Relaxed structures from a DFT study of interstitial O at the 1/2⟨110⟩ 60° dislocation in Rh (Fm-3m)

They can include metastable forms and reference structures, such as a clean host or a free molecule. Learned potentials proposed many of the starting structures, and made any amorphous part.

The defect in the dipole's cell (ORh630), relaxed in PBEsol with the first 414 atoms held:
631
Lattice="40.6923 0 -0.6684 1.2043 26.2167 0.6924 0 0 8.0214" pbc="T T T"
Rh 39.639 9.877 -0.299
Rh 38.204 7.618 -0.202
Rh 35.098 9.699 -0.171
Rh 36.579 11.949 -0.233
Rh 33.527 14.043 -0.163
Rh 33.828 0.95 -0.06
Rh 30.61 3.037 -0.112
Rh 35.337 3.162 -0.056
Rh 27.461 5.187 -0.125
Rh 32.133 5.243 -0.098
Rh 36.815 5.379 -0.078
Rh 24.398 7.395 -0.107
Rh 29.011 7.377 -0.102
Rh 19.806 7.525 -0.113
Rh 33.62 7.463 -0.122
Rh 25.966 9.565 -0.075
Rh 30.534 9.587 -0.102
Rh 21.406 9.667 -0.066
Rh 32.038 11.811 -0.119
Rh 38.6 1.124 0.007
Rh 40.088 3.338 0.003
Rh 2.021 7.829 0.24
Rh 0.868 5.543 0.703
Rh 35.343 20.712 0.672
Rh 36.815 22.917 0.705
Rh 38.303 25.131 0.701
Rh 2.701 1.299 0.774
Rh 40.088 20.876 0.786
Rh 41.566 23.092 0.764
Rh 7.524 1.367 0.937
Rh 4.237 3.482 0.891
Rh 40.325 14.306 0.942
Rh 38.699 18.637 0.91
Rh 12.33 1.321 1.006
Rh 9.119 3.534 1.036
Rh 40.47 7.722 1.049
Rh 38.845 12.043 1.031
Rh 37.264 16.377 1.008
Rh 13.991 3.427 1.091
Rh 5.761 5.64 1.101
Rh 37.373 9.78 1.11
Rh 35.793 14.118 1.095
Rh 29.797 5.202 1.227
Rh 34.471 5.305 1.249
Rh 15.682 5.508 1.171
Rh 10.679 5.668 1.161
Rh 22.096 7.448 1.227
Rh 26.704 7.371 1.234
Rh 31.317 7.41 1.23
Rh 35.918 7.533 1.186
Rh 17.535 7.624 1.223
Rh 13.092 7.872 1.235
Rh 32.817 9.634 1.207
Rh 34.31 11.87 1.167
Rh 36.211 1.033 1.312
Rh 32.972 3.09 1.255
Rh 37.709 3.246 1.306
Rh 39.172 5.462 1.281
Rh 8.712 7.89 1.279
Rh 23.683 9.601 1.267
Rh 28.251 9.561 1.252
Rh 19.139 9.757 1.275
Rh 14.644 9.988 1.295
Rh 10.167 10.113 1.344
Rh 29.769 11.771 1.255
Rh 16.198 12.118 1.341
Rh 4.257 7.856 1.431
Rh 5.706 10.07 1.444
Rh 7.198 12.293 1.428
Rh 11.697 12.292 1.371
Rh 13.247 14.443 1.402
Rh 8.709 14.504 1.432
Rh 2.382 25.305 1.436
Rh 2.685 12.212 1.54
Rh 4.172 14.444 1.496
Rh 1.112 16.556 1.548
Rh 5.676 16.668 1.478
Rh 10.244 16.691 1.451
Rh 2.59 18.792 1.498
Rh 7.199 18.879 1.478
Rh 11.812 18.861 1.483
Rh 4.077 21.012 1.474
Rh 13.427 21.012 1.526
Rh 8.749 21.069 1.501
Rh 5.6 23.218 1.488
Rh 7.151 25.407 1.544
Rh 1.209 9.975 1.613
Rh 10.326 23.24 1.551
Rh 11.919 25.398 1.622
Rh 35.906 25.035 1.999
Rh 0.304 1.219 2.051
Rh 1.797 3.434 2.077
Rh 37.731 20.793 2.1
Rh 39.194 23.009 2.075
Rh 40.692 25.222 2.07
Rh 5.11 1.342 2.204
Rh 40.986 18.722 2.196
Rh 9.931 1.367 2.315
Rh 6.673 3.512 2.323
Rh 3.327 5.594 2.303
Rh 41.111 12.137 2.288
Rh 39.531 16.474 2.272
Rh 36.434 18.532 2.334
Rh 11.568 3.517 2.406
Rh 39.639 9.877 2.374
Rh 36.579 11.949 2.441
Rh 38.059 14.212 2.351
Rh 35.003 16.28 2.438
Rh 27.461 5.187 2.549
Rh 18.073 5.403 2.511
Rh 13.223 5.612 2.504
Rh 8.193 5.663 2.482
Rh 38.204 7.618 2.472
Rh 35.098 9.699 2.502
Rh 33.527 14.043 2.511
Rh 33.828 0.95 2.613
Rh 30.61 3.037 2.562
Rh 35.337 3.162 2.617
Rh 32.133 5.243 2.576
Rh 36.815 5.379 2.596
Rh 24.398 7.395 2.567
Rh 29.011 7.377 2.572
Rh 19.806 7.525 2.561
Rh 33.62 7.463 2.552
Rh 15.296 7.746 2.563
Rh 10.905 7.923 2.589
Rh 25.966 9.565 2.599
Rh 30.534 9.587 2.572
Rh 21.406 9.667 2.608
Rh 16.886 9.868 2.619
Rh 32.038 11.811 2.554
Rh 38.6 1.124 2.681
Rh 40.088 3.338 2.677
Rh 6.492 7.859 2.666
Rh 7.936 10.096 2.723
Rh 12.404 10.082 2.652
Rh 18.446 12.002 2.666
Rh 13.949 12.223 2.691
Rh 9.446 12.31 2.731
Rh 15.511 14.36 2.73
Rh 4.946 12.263 2.812
Rh 6.442 14.485 2.795
Rh 10.978 14.492 2.751
Rh 3.393 16.621 2.843
Rh 7.96 16.694 2.798
Rh 12.528 16.655 2.783
Rh 4.893 18.845 2.82
Rh 9.506 18.885 2.816
Rh 1.739 20.95 2.801
Rh 6.413 21.054 2.822
Rh 3.238 23.165 2.794
Rh 4.764 25.371 2.82
Rh 2.021 7.829 2.913
Rh 3.464 10.04 2.855
Rh 1.901 14.385 2.884
Rh 11.086 21.055 2.852
Rh 7.963 23.243 2.859
Rh 12.687 23.206 2.908
Rh 9.538 25.418 2.928
Rh 14.3 25.339 2.979
Rh 35.343 20.712 3.346
Rh 2.701 1.299 3.447
Rh 0.868 5.543 3.376
Rh 36.815 22.917 3.379
Rh 41.566 23.092 3.438
Rh 38.303 25.131 3.375
Rh 40.088 20.876 3.459
Rh 7.524 1.367 3.611
Rh 4.237 3.482 3.565
Rh 40.325 14.306 3.616
Rh 38.699 18.637 3.584
Rh 12.33 1.321 3.679
Rh 9.119 3.534 3.71
Rh 40.47 7.722 3.722
Rh 38.845 12.043 3.705
Rh 37.264 16.377 3.682
Rh 13.991 3.427 3.765
Rh 15.682 5.508 3.845
Rh 5.761 5.64 3.775
Rh 10.679 5.668 3.835
Rh 37.373 9.78 3.784
Rh 34.31 11.87 3.84
Rh 35.793 14.118 3.769
Rh 32.972 3.09 3.929
Rh 29.797 5.202 3.901
Rh 34.471 5.305 3.923
Rh 22.096 7.448 3.901
Rh 26.704 7.371 3.908
Rh 31.317 7.41 3.904
Rh 35.918 7.533 3.86
Rh 17.535 7.624 3.897
Rh 13.092 7.872 3.909
Rh 23.683 9.601 3.941
Rh 28.251 9.561 3.926
Rh 32.817 9.634 3.881
Rh 19.139 9.757 3.949
Rh 29.769 11.771 3.929
Rh 36.211 1.033 3.985
Rh 37.709 3.246 3.98
Rh 39.172 5.462 3.955
Rh 8.712 7.89 3.953
Rh 14.644 9.988 3.969
Rh 10.167 10.113 4.018
Rh 16.198 12.118 4.015
Rh 11.697 12.292 4.044
Rh 4.257 7.856 4.105
Rh 5.706 10.07 4.117
Rh 7.198 12.293 4.102
Rh 13.247 14.443 4.076
Rh 8.709 14.504 4.106
Rh 10.244 16.691 4.125
Rh 4.077 21.012 4.148
Rh 2.382 25.305 4.11
Rh 2.685 12.212 4.213
Rh 4.172 14.444 4.17
Rh 1.112 16.556 4.222
Rh 5.676 16.668 4.152
Rh 2.59 18.792 4.172
Rh 7.199 18.879 4.152
Rh 11.812 18.861 4.156
Rh 13.427 21.012 4.2
Rh 8.749 21.069 4.175
Rh 5.6 23.218 4.161
Rh 10.326 23.24 4.225
Rh 7.151 25.407 4.217
Rh 1.209 9.975 4.286
Rh 11.919 25.398 4.295
Rh 0.304 1.219 4.725
Rh 39.194 23.009 4.749
Rh 35.906 25.035 4.672
Rh 40.692 25.222 4.744
Rh 1.797 3.434 4.751
Rh 37.731 20.793 4.774
Rh 5.11 1.342 4.877
Rh 39.531 16.474 4.946
Rh 40.986 18.722 4.87
Rh 9.931 1.367 4.989
Rh 6.672 3.512 4.996
Rh 3.327 5.594 4.977
Rh 39.639 9.877 5.048
Rh 41.111 12.137 4.962
Rh 38.059 14.212 5.025
Rh 36.434 18.532 5.008
Rh 11.568 3.517 5.079
Rh 38.204 7.618 5.146
Rh 36.579 11.949 5.114
Rh 35.003 16.28 5.112
Rh 30.61 3.037 5.236
Rh 27.461 5.187 5.223
Rh 32.133 5.243 5.25
Rh 18.073 5.403 5.184
Rh 13.223 5.612 5.177
Rh 8.193 5.663 5.156
Rh 24.398 7.395 5.241
Rh 29.011 7.377 5.246
Rh 19.806 7.525 5.234
Rh 33.62 7.463 5.226
Rh 15.296 7.746 5.237
Rh 30.534 9.587 5.246
Rh 35.098 9.699 5.176
Rh 32.038 11.811 5.228
Rh 33.527 14.043 5.185
Rh 33.828 0.95 5.287
Rh 35.337 3.162 5.291
Rh 40.088 3.338 5.35
Rh 36.815 5.379 5.27
Rh 6.492 7.859 5.34
Rh 10.905 7.923 5.263
Rh 25.966 9.565 5.272
Rh 21.406 9.667 5.282
Rh 16.886 9.868 5.293
Rh 12.404 10.082 5.325
Rh 18.446 12.002 5.34
Rh 38.6 1.124 5.354
Rh 7.936 10.096 5.397
Rh 13.949 12.223 5.365
Rh 9.446 12.31 5.404
Rh 15.511 14.36 5.403
Rh 10.978 14.492 5.425
Rh 3.464 10.04 5.529
Rh 4.946 12.263 5.486
Rh 6.442 14.485 5.469
Rh 3.393 16.621 5.517
Rh 7.96 16.694 5.472
Rh 12.528 16.655 5.456
Rh 4.893 18.845 5.494
Rh 9.506 18.885 5.49
Rh 1.739 20.95 5.475
Rh 6.413 21.054 5.496
Rh 11.086 21.055 5.526
Rh 3.238 23.165 5.468
Rh 7.963 23.243 5.533
Rh 4.764 25.371 5.494
Rh 2.021 7.829 5.587
Rh 1.901 14.385 5.557
Rh 12.687 23.206 5.582
Rh 9.538 25.418 5.602
Rh 14.3 25.339 5.653
Rh 0.868 5.543 6.05
Rh 35.343 20.712 6.02
Rh 38.303 25.131 6.049
Rh 2.701 1.299 6.121
Rh 40.088 20.876 6.133
Rh 36.815 22.917 6.052
Rh 41.566 23.092 6.112
Rh 4.237 3.482 6.239
Rh 7.524 1.367 6.284
Rh 40.325 14.306 6.29
Rh 38.699 18.637 6.258
Rh 12.33 1.321 6.353
Rh 13.991 3.427 6.438
Rh 9.119 3.534 6.383
Rh 5.761 5.64 6.449
Rh 40.47 7.722 6.396
Rh 38.845 12.043 6.378
Rh 35.793 14.118 6.442
Rh 37.264 16.377 6.356
Rh 15.682 5.508 6.518
Rh 10.679 5.668 6.509
Rh 35.918 7.533 6.533
Rh 37.373 9.78 6.457
Rh 34.31 11.87 6.514
Rh 32.972 3.09 6.603
Rh 29.797 5.202 6.575
Rh 34.471 5.305 6.596
Rh 39.172 5.462 6.629
Rh 22.096 7.448 6.574
Rh 26.704 7.371 6.581
Rh 31.317 7.41 6.577
Rh 17.535 7.624 6.571
Rh 8.712 7.89 6.627
Rh 13.092 7.872 6.583
Rh 23.683 9.601 6.614
Rh 28.251 9.561 6.599
Rh 32.817 9.634 6.554
Rh 19.139 9.757 6.622
Rh 14.644 9.988 6.643
Rh 29.769 11.771 6.602
Rh 36.211 1.033 6.659
Rh 37.709 3.246 6.654
Rh 10.167 10.113 6.691
Rh 16.198 12.118 6.689
Rh 11.697 12.292 6.718
Rh 4.257 7.856 6.778
Rh 5.706 10.071 6.791
Rh 7.198 12.293 6.775
Rh 4.172 14.444 6.843
Rh 13.247 14.443 6.75
Rh 8.709 14.504 6.78
Rh 5.676 16.668 6.826
Rh 10.244 16.691 6.799
Rh 2.59 18.792 6.846
Rh 7.199 18.879 6.826
Rh 11.812 18.861 6.83
Rh 4.077 21.012 6.821
Rh 8.749 21.069 6.848
Rh 5.6 23.218 6.835
Rh 2.382 25.305 6.784
Rh 2.685 12.212 6.887
Rh 1.112 16.556 6.895
Rh 13.427 21.012 6.874
Rh 10.326 23.24 6.898
Rh 7.151 25.407 6.891
Rh 1.209 9.975 6.96
Rh 11.919 25.398 6.969
Rh 35.906 25.035 7.346
Rh 0.304 1.219 7.398
Rh 1.797 3.434 7.424
Rh 37.731 20.793 7.447
Rh 39.194 23.009 7.422
Rh 40.692 25.222 7.417
Rh 40.986 18.722 7.544
Rh 5.11 1.342 7.551
Rh 41.111 12.137 7.635
Rh 39.531 16.474 7.62
Rh 9.931 1.367 7.662
Rh 6.672 3.512 7.67
Rh 3.327 5.594 7.651
Rh 38.059 14.212 7.698
Rh 36.434 18.532 7.681
Rh 11.568 3.517 7.753
Rh 8.193 5.663 7.829
Rh 35.003 16.28 7.785
Rh 18.073 5.403 7.858
Rh 13.223 5.612 7.851
Rh 15.296 7.746 7.911
Rh 10.905 7.924 7.936
Rh 6.492 7.859 8.014
Rh 16.886 9.868 7.967
Rh 12.404 10.082 7.999
Rh 18.446 12.002 8.014
Rh 13.949 12.223 8.038
Rh 7.936 10.096 8.07
Rh 9.446 12.31 8.078
Rh 15.511 14.36 8.078
Rh 6.442 14.485 8.143
Rh 10.978 14.492 8.1
Rh 7.96 16.694 8.146
Rh 12.528 16.655 8.131
Rh 1.739 20.95 8.149
Rh 3.238 23.165 8.142
Rh 3.464 10.04 8.202
Rh 4.946 12.263 8.16
Rh 1.901 14.385 8.232
Rh 3.393 16.621 8.191
Rh 4.893 18.845 8.168
Rh 9.506 18.885 8.164
Rh 6.413 21.054 8.171
Rh 11.086 21.055 8.2
Rh 7.963 23.243 8.207
Rh 4.764 25.371 8.168
Rh 12.687 23.206 8.256
Rh 14.3 25.339 8.327
Rh 9.538 25.418 8.276
Rh 19.515 1.018 -0.278
Rh 24.292 0.844 -0.234
Rh 29.063 0.852 -0.158
Rh 25.884 3.01 -0.169
Rh 21.157 3.114 -0.206
Rh 22.785 5.24 -0.147
Rh 27.502 11.746 -0.057
Rh 29.016 13.955 -0.052
Rh 22.963 11.812 -0.027
Rh 24.513 13.958 0.004
Rh 26.048 16.129 0.026
Rh 23.137 18.38 0.131
Rh 27.509 18.375 0.088
Rh 25.62 20.56 0.211
Rh 30.505 20.614 0.304
Rh 22.166 22.85 0.309
Rh 27.137 22.708 0.366
Rh 23.878 24.917 0.383
Rh 32.001 22.779 0.511
Rh 28.702 24.89 0.459
Rh 33.517 24.962 0.608
Rh 17.124 1.127 1.042
Rh 26.674 0.831 1.133
Rh 21.913 0.909 1.079
Rh 23.524 3.041 1.148
Rh 18.778 3.214 1.117
Rh 34.195 18.424 1.129
Rh 31.449 0.889 1.233
Rh 28.245 3.011 1.195
Rh 25.124 5.199 1.2
Rh 20.437 5.314 1.181
Rh 31.268 13.986 1.235
Rh 32.751 16.209 1.19
Rh 25.234 11.761 1.297
Rh 20.699 11.897 1.319
Rh 26.765 13.942 1.317
Rh 28.277 16.154 1.319
Rh 22.261 14.034 1.358
Rh 17.765 14.255 1.383
Rh 23.81 16.168 1.395
Rh 19.326 16.392 1.429
Rh 14.804 16.587 1.442
Rh 25.315 18.314 1.449
Rh 29.731 18.382 1.369
Rh 20.924 18.519 1.483
Rh 16.4 18.73 1.489
Rh 22.918 20.642 1.548
Rh 18.079 20.855 1.543
Rh 28.089 20.586 1.581
Rh 19.778 22.954 1.613
Rh 15.04 23.144 1.588
Rh 24.642 22.703 1.662
Rh 21.462 25.047 1.692
Rh 16.677 25.254 1.66
Rh 32.933 20.662 1.781
Rh 29.569 22.748 1.754
Rh 26.29 24.869 1.754
Rh 31.113 24.918 1.863
Rh 34.429 22.83 1.976
Rh 24.292 0.844 2.438
Rh 19.515 1.02 2.394
Rh 14.728 1.231 2.364
Rh 16.39 3.318 2.442
Rh 29.061 0.85 2.516
Rh 25.884 3.01 2.505
Rh 21.157 3.115 2.468
Rh 22.785 5.241 2.526
Rh 27.502 11.747 2.616
Rh 22.963 11.812 2.646
Rh 29.016 13.956 2.616
Rh 30.51 16.173 2.598
Rh 31.964 18.387 2.6
Rh 24.513 13.959 2.677
Rh 20.012 14.143 2.709
Rh 26.048 16.129 2.7
Rh 21.567 16.27 2.753
Rh 17.072 16.498 2.774
Rh 23.134 18.377 2.807
Rh 27.509 18.368 2.762
Rh 18.672 18.634 2.822
Rh 14.11 18.805 2.823
Rh 25.587 20.55 2.863
Rh 20.454 20.755 2.871
Rh 15.749 20.943 2.873
Rh 17.406 23.058 2.937
Rh 30.52 20.611 2.964
Rh 27.137 22.695 3.037
Rh 22.169 22.847 2.951
Rh 19.061 25.154 3.009
Rh 23.877 24.912 3.063
Rh 28.699 24.885 3.132
Rh 32.006 22.781 3.18
Rh 33.519 24.963 3.28
Rh 21.907 0.914 3.748
Rh 17.123 1.126 3.716
Rh 26.668 0.828 3.804
Rh 23.524 3.043 3.821
Rh 18.779 3.211 3.79
Rh 34.193 18.426 3.804
Rh 31.452 0.891 3.907
Rh 28.246 3.012 3.868
Rh 25.124 5.198 3.873
Rh 20.437 5.313 3.855
Rh 31.267 13.987 3.909
Rh 32.75 16.209 3.864
Rh 25.233 11.76 3.971
Rh 20.699 11.897 3.993
Rh 26.766 13.936 3.989
Rh 22.26 14.03 4.031
Rh 28.278 16.145 3.99
Rh 29.745 18.371 4.033
Rh 17.764 14.253 4.057
Rh 23.807 16.166 4.069
Rh 19.325 16.394 4.102
Rh 14.805 16.587 4.116
Rh 25.313 18.311 4.128
Rh 20.917 18.526 4.158
Rh 16.399 18.73 4.162
Rh 22.752 20.609 4.197
Rh 28.175 20.575 4.238
Rh 18.093 20.855 4.208
Rh 24.648 22.738 4.3
Rh 19.775 22.961 4.279
Rh 15.043 23.144 4.262
Rh 16.678 25.254 4.334
Rh 29.598 22.757 4.425
Rh 26.284 24.862 4.429
Rh 21.458 25.048 4.358
Rh 32.913 20.662 4.453
Rh 31.123 24.924 4.536
Rh 34.425 22.828 4.649
Rh 14.728 1.232 5.038
Rh 24.289 0.847 5.112
Rh 19.515 1.019 5.069
Rh 21.158 3.113 5.142
Rh 16.39 3.318 5.116
Rh 29.065 0.855 5.19
Rh 25.884 3.01 5.178
Rh 22.785 5.241 5.2
Rh 27.502 11.746 5.29
Rh 22.963 11.811 5.32
Rh 29.015 13.957 5.293
Rh 30.509 16.174 5.275
Rh 31.966 18.385 5.277
Rh 24.513 13.958 5.351
Rh 20.011 14.142 5.383
Rh 26.049 16.118 5.372
Rh 21.561 16.26 5.426
Rh 17.071 16.498 5.448
Rh 27.541 18.329 5.424
Rh 23.122 18.357 5.481
Rh 18.665 18.63 5.499
Rh 14.111 18.806 5.497
Rh 25.973 20.416 5.539
Rh 15.758 20.943 5.546
Rh 30.516 20.613 5.648
Rh 20.392 20.752 5.553
O 24.207 21.219 5.61
Rh 22.086 22.883 5.642
Rh 17.406 23.059 5.611
Rh 27.193 22.735 5.723
Rh 23.858 24.939 5.734
Rh 19.062 25.153 5.685
Rh 28.72 24.903 5.806
Rh 32.007 22.784 5.856
Rh 33.521 24.964 5.955
Rh 21.906 0.913 6.43
Rh 17.123 1.126 6.39
Rh 26.67 0.829 6.481
Rh 23.524 3.042 6.496
Rh 28.246 3.013 6.542
Rh 18.779 3.211 6.465
Rh 25.124 5.198 6.547
Rh 20.437 5.313 6.528
Rh 32.75 16.209 6.538
Rh 34.193 18.425 6.478
Rh 31.452 0.891 6.581
Rh 25.233 11.76 6.645
Rh 31.267 13.987 6.583
Rh 20.699 11.896 6.667
Rh 26.767 13.935 6.665
Rh 22.26 14.029 6.706
Rh 17.764 14.253 6.731
Rh 28.277 16.143 6.673
Rh 23.808 16.164 6.742
Rh 29.742 18.378 6.72
Rh 19.325 16.395 6.778
Rh 14.805 16.587 6.79
Rh 25.314 18.31 6.797
Rh 20.915 18.527 6.835
Rh 16.398 18.73 6.837
Rh 22.725 20.623 6.921
Rh 28.159 20.59 6.941
Rh 18.09 20.855 6.896
Rh 15.043 23.144 6.936
Rh 19.772 22.959 6.966
Rh 21.457 25.045 7.045
Rh 16.678 25.255 7.007
Rh 32.909 20.662 7.127
Rh 24.623 22.752 7.059
Rh 29.594 22.761 7.108
Rh 26.284 24.868 7.098
Rh 31.122 24.924 7.211
Rh 34.424 22.827 7.323
Rh 14.728 1.232 7.711
Rh 16.389 3.318 7.79
Rh 30.51 16.174 7.949
Rh 31.964 18.387 7.954
Rh 20.013 14.143 8.055
Rh 21.568 16.27 8.1
Rh 17.072 16.498 8.122
Rh 18.671 18.634 8.176
Rh 14.11 18.805 8.171
Rh 20.448 20.757 8.242
Rh 15.75 20.943 8.219
Rh 17.407 23.058 8.286
Rh 19.061 25.154 8.361

The defect in the perfect supercell (ORh243), relaxed in PBEsol with the first 33 atoms held:
244
Lattice="20.8401 0 1.3369 11.5778 19.6482 1.3369 0 0 8.0214" pbc="T T T"
Rh 6.947 0 1.337
Rh 5.403 4.366 1.337
Rh 10.034 4.366 1.337
Rh 6.175 2.183 2.674
Rh 3.087 4.366 2.674
Rh 7.719 4.366 2.674
Rh 13.893 6.549 2.674
Rh 23.156 6.549 2.674
Rh 20.068 8.733 2.674
Rh 6.947 0 4.011
Rh 5.403 4.366 4.011
Rh 10.034 4.366 4.011
Rh 20.84 6.549 4.011
Rh 17.753 8.733 4.011
Rh 6.175 2.183 5.348
Rh 3.087 4.366 5.348
Rh 7.719 4.366 5.348
Rh 13.893 6.549 5.348
Rh 23.156 6.549 5.348
Rh 20.068 8.733 5.348
Rh 6.947 0 6.685
Rh 5.403 4.366 6.685
Rh 10.034 4.366 6.685
Rh 20.84 6.549 6.685
Rh 17.753 8.733 6.685
Rh 6.175 2.183 8.021
Rh 3.087 4.366 8.021
Rh 7.719 4.366 8.021
Rh 13.893 6.549 8.021
Rh 23.156 6.549 8.021
Rh 20.068 8.733 8.021
Rh 20.84 6.549 9.358
Rh 17.753 8.733 9.358
Rh 0.01 0.01 0.001
Rh 2.322 0.001 1.338
Rh 11.574 0.001 1.337
Rh 16.195 0.06 1.309
Rh 3.861 2.184 1.337
Rh 8.489 2.183 1.337
Rh 13.118 2.186 1.338
Rh 17.756 2.205 1.333
Rh 14.664 4.373 1.338
Rh 6.947 6.546 1.337
Rh 11.58 6.542 1.339
Rh 16.209 6.553 1.337
Rh 8.492 8.722 1.338
Rh 13.126 8.726 1.338
Rh 10.043 10.893 1.335
Rh 14.669 10.911 1.338
Rh 11.59 13.088 1.34
Rh 13.141 15.279 1.335
Rh 29.463 15.185 2.499
Rh 24.636 15.274 2.649
Rh 0.009 0.009 2.675
Rh 4.634 0.001 2.675
Rh 9.261 0.001 2.675
Rh 13.891 0.004 2.675
Rh 18.557 0.06 2.675
Rh 1.548 2.186 2.675
Rh 10.804 2.183 2.674
Rh 15.432 2.204 2.674
Rh 20.081 2.205 2.674
Rh 12.349 4.364 2.674
Rh 16.981 4.377 2.674
Rh 21.618 4.375 2.674
Rh 4.631 6.546 2.674
Rh 9.264 6.544 2.674
Rh 18.525 6.553 2.674
Rh 6.175 8.725 2.675
Rh 10.81 8.721 2.674
Rh 15.439 8.731 2.674
Rh 24.698 8.726 2.674
Rh 7.72 10.903 2.674
Rh 12.356 10.906 2.674
Rh 16.983 10.913 2.674
Rh 21.606 10.91 2.674
Rh 26.236 10.902 2.674
Rh 9.275 13.063 2.674
Rh 13.902 13.094 2.675
Rh 18.524 13.097 2.674
Rh 23.136 13.086 2.671
Rh 27.783 13.077 2.673
Rh 10.84 15.278 2.674
Rh 15.444 15.281 2.674
Rh 20.061 15.281 2.673
Rh 12.358 17.466 2.674
Rh 16.983 17.466 2.675
Rh 21.606 17.466 2.675
Rh 26.229 17.472 2.667
Rh 30.892 17.473 2.673
Rh 2.319 0.001 4.011
Rh 11.574 0.001 4.012
Rh 16.194 0.06 4.039
Rh 3.861 2.183 4.011
Rh 8.49 2.184 4.011
Rh 13.118 2.186 4.011
Rh 17.756 2.205 4.016
Rh 14.663 4.373 4.01
Rh 19.299 4.374 4.012
Rh 6.947 6.545 4.012
Rh 11.58 6.543 4.01
Rh 16.209 6.552 4.011
Rh 8.492 8.722 4.01
Rh 13.126 8.726 4.01
Rh 22.377 8.723 4.011
Rh 10.043 10.893 4.014
Rh 14.67 10.912 4.01
Rh 19.294 10.913 4.011
Rh 23.91 10.895 4.011
Rh 25.425 13.045 4.012
Rh 11.59 13.088 4.009
Rh 16.214 13.095 4.01
Rh 20.83 13.094 4.012
Rh 26.758 15.189 4.012
Rh 13.14 15.278 4.015
Rh 17.754 15.281 4.011
Rh 22.361 15.279 4.012
O 28.534 15.843 4.012
Rh 14.673 17.466 4.01
Rh 19.296 17.465 4.011
Rh 23.921 17.465 4.011
Rh 28.558 17.735 4.011
Rh 0.005 0.003 5.348
Rh 4.634 0.001 5.348
Rh 9.26 0.001 5.348
Rh 18.529 0.006 5.349
Rh 1.546 2.184 5.348
Rh 10.804 2.183 5.348
Rh 20.072 2.188 5.349
Rh 12.349 4.365 5.348
Rh 16.98 4.375 5.349
Rh 21.613 4.367 5.348
Rh 4.631 6.546 5.348
Rh 9.263 6.543 5.348
Rh 18.525 6.552 5.348
Rh 6.175 8.727 5.348
Rh 10.813 8.714 5.345
Rh 15.438 8.732 5.348
Rh 24.698 8.726 5.349
Rh 12.359 10.904 5.346
Rh 16.981 10.914 5.348
Rh 21.606 10.91 5.348
Rh 26.237 10.901 5.349
Rh 13.904 13.093 5.347
Rh 18.522 13.097 5.349
Rh 15.451 15.28 5.344
Rh 20.061 15.281 5.349
Rh 16.983 17.466 5.347
Rh 21.606 17.466 5.348
Rh 30.892 17.473 5.349
Rh 13.887 0.008 5.351
Rh 15.43 2.207 5.356
Rh 7.721 10.898 5.35
Rh 9.289 13.04 5.369
Rh 23.136 13.087 5.353
Rh 27.785 13.074 5.35
Rh 10.865 15.272 5.369
Rh 24.637 15.274 5.375
Rh 12.364 17.466 5.351
Rh 26.23 17.473 5.356
Rh 29.464 15.183 5.524
Rh 2.32 0.001 6.685
Rh 11.576 0 6.685
Rh 16.205 0.017 6.685
Rh 3.862 2.184 6.684
Rh 8.49 2.183 6.685
Rh 13.118 2.188 6.685
Rh 17.755 2.192 6.685
Rh 14.66 4.384 6.685
Rh 19.297 4.37 6.685
Rh 6.947 6.545 6.685
Rh 11.58 6.542 6.685
Rh 16.209 6.556 6.685
Rh 8.492 8.721 6.685
Rh 13.124 8.726 6.684
Rh 22.383 8.73 6.685
Rh 10.052 10.874 6.685
Rh 14.668 10.912 6.685
Rh 19.294 10.914 6.685
Rh 23.924 10.91 6.686
Rh 11.603 13.078 6.685
Rh 16.211 13.096 6.685
Rh 20.831 13.096 6.687
Rh 25.467 13.091 6.686
Rh 13.162 15.277 6.685
Rh 17.751 15.281 6.684
Rh 22.358 15.278 6.693
Rh 27.004 15.278 6.691
Rh 14.674 17.466 6.685
Rh 19.294 17.466 6.684
Rh 23.916 17.465 6.688
Rh 28.559 17.474 6.691
Rh 4.633 0.001 8.021
Rh 9.26 0.001 8.022
Rh 13.888 0.008 8.019
Rh 18.529 0.006 8.022
Rh 1.548 2.186 8.021
Rh 10.804 2.183 8.022
Rh 15.43 2.207 8.014
Rh 20.071 2.188 8.02
Rh 12.349 4.365 8.022
Rh 16.98 4.375 8.021
Rh 21.613 4.367 8.021
Rh 4.631 6.546 8.022
Rh 9.263 6.543 8.022
Rh 18.525 6.553 8.021
Rh 6.175 8.727 8.023
Rh 10.813 8.714 8.025
Rh 15.438 8.732 8.022
Rh 24.699 8.728 8.022
Rh 7.723 10.899 8.02
Rh 12.358 10.904 8.023
Rh 16.98 10.914 8.022
Rh 21.609 10.913 8.022
Rh 26.242 10.908 8.022
Rh 9.291 13.041 8.002
Rh 13.904 13.092 8.024
Rh 18.519 13.096 8.022
Rh 23.148 13.092 8.022
Rh 27.786 13.088 8.023
Rh 10.866 15.273 8.001
Rh 15.451 15.28 8.026
Rh 20.049 15.28 8.022
Rh 24.681 15.279 8.022
Rh 29.347 15.269 8.022
Rh 12.364 17.466 8.019
Rh 16.984 17.466 8.022
Rh 21.605 17.466 8.022
Rh 26.241 17.464 8.022
Rh 30.881 17.467 8.022
Rh 19.299 4.373 9.358
Rh 22.383 8.73 9.358
Rh 19.294 10.914 9.358
Rh 23.924 10.91 9.357
Rh 16.212 13.095 9.36
Rh 20.831 13.096 9.358
Rh 25.466 13.091 9.359
Rh 17.751 15.281 9.361
Rh 22.358 15.278 9.351
Rh 27.005 15.275 9.354
Rh 14.672 17.466 9.359
Rh 19.294 17.465 9.359
Rh 23.916 17.466 9.357
Rh 28.557 17.474 9.353
